Relaxed surfaces of DyFeO3 (Pnma)

Miller indices refer to the conventional cell with roughly a = 5.6 Å, b = 7.6 Å, c = 5.3 Å. A slab's termination, or an adsorbate's site, needn't be the most stable one. Unless it was free, the lattice is the bulk crystal's, which may come from another functional.

A (100) slab with H added as an adsorbate (Dy8Fe8HO24, net moment 1 μB), relaxed in r2SCAN+U with the first 12 atoms held:
41
Lattice="5.2724 0 0 0 7.6177 0 0 0 25.9274" pbc="T T F"
O 1.771 3.961 6.67
O 1.773 7.469 6.67
O 4.705 5.715 7.204
Dy 2.482 1.906 7.298
O 0.335 1.905 7.629
Fe 0.107 3.947 7.594
Fe 0.108 7.483 7.594
Dy 2.597 5.714 7.764
O 3.68 0.431 8.61
O 3.68 3.381 8.609
O 0.973 4.256 9.289
O 0.974 7.171 9.288
Dy 5.094 1.905 9.899
O 3.226 5.714 10.049
Fe 2.635 3.839 10.289
Fe 2.638 7.594 10.277
O 2.029 1.907 10.436
Dy 0.071 5.714 10.775
O 4.23 0.436 11.412
O 4.23 3.363 11.434
O 1.587 4.27 12
O 1.576 7.18 11.986
Dy 2.724 1.908 12.677
O 4.668 5.705 12.997
Fe 5.259 0.027 13.158
Fe 0 3.778 13.179
Dy 2.462 5.769 13.439
O 0.606 1.906 13.451
O 3.613 0.411 14.112
O 3.613 3.354 14.194
O 1.164 4.364 14.749
O 1.106 7.101 14.823
Dy 5.034 1.818 15.658
Fe 2.577 3.627 15.939
Fe 2.608 0.218 15.959
O 1.834 1.969 16.34
Dy 0.049 5.671 16.25
O 4.319 3.713 16.681
O 4.317 7.566 16.743
O 1.98 5.196 17.161
H 2.419 5.201 18.014

A (100) slab with H added as an adsorbate (Dy8Fe8HO24, net moment 1 μB), relaxed in r2SCAN+U with the first 12 atoms held:
41
Lattice="5.2724 0 0 0 7.6177 0 0 0 25.9274" pbc="T T F"
O 1.771 3.961 6.67
O 1.773 7.469 6.67
O 4.705 5.715 7.204
Dy 2.482 1.906 7.298
O 0.335 1.905 7.629
Fe 0.107 3.947 7.594
Fe 0.108 7.483 7.594
Dy 2.597 5.714 7.764
O 3.68 0.431 8.61
O 3.68 3.381 8.609
O 0.973 4.256 9.289
O 0.974 7.171 9.288
Dy 5.093 1.905 9.899
O 3.228 5.715 10.049
Fe 2.638 3.837 10.275
Fe 2.636 7.59 10.291
O 2.029 1.901 10.438
Dy 0.072 5.718 10.776
O 4.227 0.449 11.435
O 4.228 3.375 11.413
O 1.576 4.24 11.989
O 1.584 7.154 11.996
Dy 2.722 1.92 12.675
O 4.66 5.727 12.994
Fe 5.272 0.029 13.175
Fe 5.258 3.786 13.168
O 0.602 1.901 13.449
Dy 2.457 5.654 13.438
O 3.609 3.413 14.125
O 3.611 0.471 14.192
O 1.103 4.315 14.811
O 1.158 7.056 14.755
Dy 5.04 1.983 15.655
Fe 2.584 0.179 15.925
Fe 2.612 3.579 15.972
O 1.844 1.838 16.343
Dy 0.065 5.733 16.259
O 4.326 0.069 16.671
O 4.33 3.839 16.751
O 2.008 6.2 17.146
H 2.468 6.224 17.987

A (100) slab with H added as an adsorbate (Dy8Fe8HO24, net moment 1 μB), relaxed in r2SCAN+U with the first 12 atoms held:
41
Lattice="5.2724 0 0 0 7.6177 0 0 0 25.9274" pbc="T T F"
O 1.771 3.961 6.67
O 1.773 7.469 6.67
O 4.705 5.715 7.204
Dy 2.482 1.906 7.298
O 0.335 1.905 7.629
Fe 0.107 3.947 7.594
Fe 0.108 7.483 7.594
Dy 2.597 5.714 7.764
O 3.68 0.431 8.61
O 3.68 3.381 8.609
O 0.973 4.256 9.289
O 0.974 7.171 9.288
Dy 5.09 1.908 9.89
O 3.23 5.714 10.046
Fe 2.634 3.847 10.293
Fe 2.637 7.587 10.27
O 2.028 1.909 10.41
Dy 0.074 5.722 10.786
O 4.226 0.431 11.402
O 4.228 3.358 11.43
O 1.596 4.269 12.024
O 1.575 7.212 12.005
Dy 2.705 1.875 12.636
O 4.657 5.697 12.996
Fe 5.238 0.04 13.155
Fe 0.006 3.77 13.151
O 0.618 1.908 13.426
Dy 2.454 5.8 13.517
O 3.594 0.436 14.12
O 3.618 3.257 14.184
O 1.031 4.255 14.827
O 0.991 7.221 14.86
Dy 5.058 1.835 15.627
O 3.022 5.665 15.718
Fe 2.729 3.771 15.789
Fe 2.65 0.067 15.957
Dy 5.107 5.738 16.15
O 1.91 2.025 16.545
O 4.342 3.616 16.786
O 4.375 0.141 16.857
H 2.087 2.032 17.493

A (100) slab with H added as an adsorbate (Dy8Fe8HO24, net moment 1 μB), relaxed in r2SCAN+U with the first 12 atoms held:
41
Lattice="5.2724 0 0 0 7.6177 0 0 0 25.9274" pbc="T T F"
O 1.771 3.961 6.67
O 1.773 7.469 6.67
O 4.705 5.715 7.204
Dy 2.482 1.906 7.298
O 0.335 1.905 7.629
Fe 0.107 3.947 7.594
Fe 0.108 7.483 7.594
Dy 2.597 5.714 7.764
O 3.68 0.431 8.61
O 3.68 3.381 8.609
O 0.973 4.256 9.289
O 0.974 7.171 9.288
Dy 5.094 1.912 9.889
O 3.233 5.717 10.038
Fe 2.634 3.847 10.287
Fe 2.633 7.589 10.288
O 2.031 1.907 10.431
Dy 0.078 5.706 10.775
O 4.226 0.455 11.411
O 4.228 3.382 11.41
O 1.595 4.245 12.02
O 1.598 7.158 12.007
Dy 2.73 1.943 12.669
O 4.656 5.728 12.998
Fe 5.269 0.04 13.087
Fe 5.247 3.783 13.145
O 0.605 1.906 13.356
Dy 2.46 5.69 13.55
O 3.632 0.468 14.163
O 3.64 3.376 14.175
O 0.979 4.237 14.82
O 1.022 7.217 14.793
Dy 5.222 1.838 15.57
O 2.978 5.756 15.797
Fe 2.73 0.138 15.863
Fe 2.571 3.666 15.91
Dy 5.098 5.789 16.035
O 1.987 1.81 16.333
O 4.434 0.174 16.79
O 4.471 3.622 16.982
H 4.363 3.305 17.885

A (100) slab with H added as an adsorbate (Dy8Fe8HO24, net moment 3 μB), relaxed in r2SCAN+U with the first 12 atoms held:
41
Lattice="5.2724 0 0 0 7.6177 0 0 0 25.9274" pbc="T T F"
O 1.771 3.961 6.67
O 1.773 7.469 6.67
O 4.705 5.715 7.204
Dy 2.482 1.906 7.298
O 0.335 1.905 7.629
Fe 0.107 3.947 7.594
Fe 0.108 7.483 7.594
Dy 2.597 5.714 7.764
O 3.68 0.431 8.61
O 3.68 3.381 8.609
O 0.973 4.256 9.289
O 0.974 7.171 9.288
Dy 5.094 1.91 9.889
O 3.234 5.717 10.039
Fe 2.634 3.848 10.284
Fe 2.634 7.588 10.29
O 2.032 1.905 10.428
Dy 0.077 5.709 10.777
O 4.23 0.449 11.413
O 4.228 3.383 11.404
O 1.594 4.243 12.017
O 1.599 7.154 12.013
Dy 2.726 1.941 12.666
O 4.658 5.73 13.01
Fe 0.002 0.041 13.097
Fe 5.238 3.781 13.138
O 0.603 1.908 13.349
Dy 2.451 5.671 13.552
O 3.634 0.468 14.156
O 3.639 3.365 14.162
O 1.032 7.222 14.807
O 0.953 4.241 14.851
Dy 5.203 1.903 15.558
Fe 2.718 0.181 15.837
O 2.972 5.727 15.798
Fe 2.579 3.753 15.92
Dy 5.094 5.799 16.042
O 2.008 1.894 16.238
O 4.405 0.202 16.768
O 4.392 3.631 16.979
H 4.235 3.299 17.867

A (100) slab with H added as an adsorbate (Dy8Fe8HO24, net moment 1 μB), relaxed in r2SCAN+U with the first 12 atoms held:
41
Lattice="5.2724 0 0 0 7.6177 0 0 0 25.9274" pbc="T T F"
O 1.771 3.961 6.67
O 1.773 7.469 6.67
O 4.705 5.715 7.204
Dy 2.482 1.906 7.298
O 0.335 1.905 7.629
Fe 0.107 3.947 7.594
Fe 0.108 7.483 7.594
Dy 2.597 5.714 7.764
O 3.68 0.431 8.61
O 3.68 3.381 8.609
O 0.973 4.256 9.289
O 0.974 7.171 9.288
Dy 5.092 1.912 9.89
O 3.233 5.714 10.037
Fe 2.632 3.849 10.305
Fe 2.634 7.587 10.271
O 2.029 1.913 10.428
Dy 0.077 5.715 10.775
O 4.224 0.435 11.393
O 4.225 3.359 11.433
O 1.604 4.287 12.035
O 1.586 7.205 11.999
Dy 2.719 1.872 12.661
O 4.648 5.699 12.986
Fe 5.234 0.031 13.102
Fe 0.003 3.777 13.132
O 0.599 1.909 13.358
Dy 2.458 5.829 13.568
O 3.595 0.384 14.125
O 3.657 3.269 14.229
O 1.004 4.275 14.808
O 0.984 7.247 14.811
Dy 5.178 1.75 15.582
Fe 2.612 3.684 15.754
O 3.004 5.629 15.814
Fe 2.688 0.197 16.045
Dy 5.125 5.84 16.099
O 1.972 2.009 16.327
O 4.479 0.138 16.894
O 4.447 3.581 16.924
H 4.244 3.276 17.816

A (100) slab with H added as an adsorbate (Dy8Fe8HO24, net moment 1 μB), relaxed in r2SCAN+U with the first 12 atoms held:
41
Lattice="5.2724 0 0 0 7.6177 0 0 0 25.9274" pbc="T T F"
O 1.771 3.961 6.67
O 1.773 7.469 6.67
O 4.705 5.715 7.204
Dy 2.482 1.906 7.298
O 0.335 1.905 7.629
Fe 0.107 3.947 7.594
Fe 0.108 7.483 7.594
Dy 2.597 5.714 7.764
O 3.68 0.431 8.61
O 3.68 3.381 8.609
O 0.973 4.256 9.289
O 0.974 7.171 9.288
Dy 5.096 1.911 9.889
O 3.238 5.717 10.034
Fe 2.635 3.847 10.285
Fe 2.634 7.585 10.292
O 2.027 1.904 10.434
Dy 0.076 5.705 10.776
O 4.232 0.454 11.414
O 4.228 3.381 11.406
O 1.595 4.246 12.015
O 1.603 7.149 12.018
Dy 2.728 1.935 12.666
O 4.64 5.735 12.996
Fe 0.004 0.039 13.094
Fe 5.24 3.788 13.14
O 0.613 1.904 13.359
Dy 2.45 5.665 13.563
O 3.644 0.466 14.167
O 3.627 3.357 14.175
O 0.942 4.266 14.801
O 1.056 7.223 14.81
Dy 5.233 1.896 15.564
Fe 2.747 0.157 15.851
O 2.979 5.708 15.852
Fe 2.628 3.689 15.954
Dy 5.135 5.798 16.055
O 2.032 1.872 16.294
O 4.436 0.201 16.768
O 4.612 3.663 17.027
H 4.458 3.392 17.935
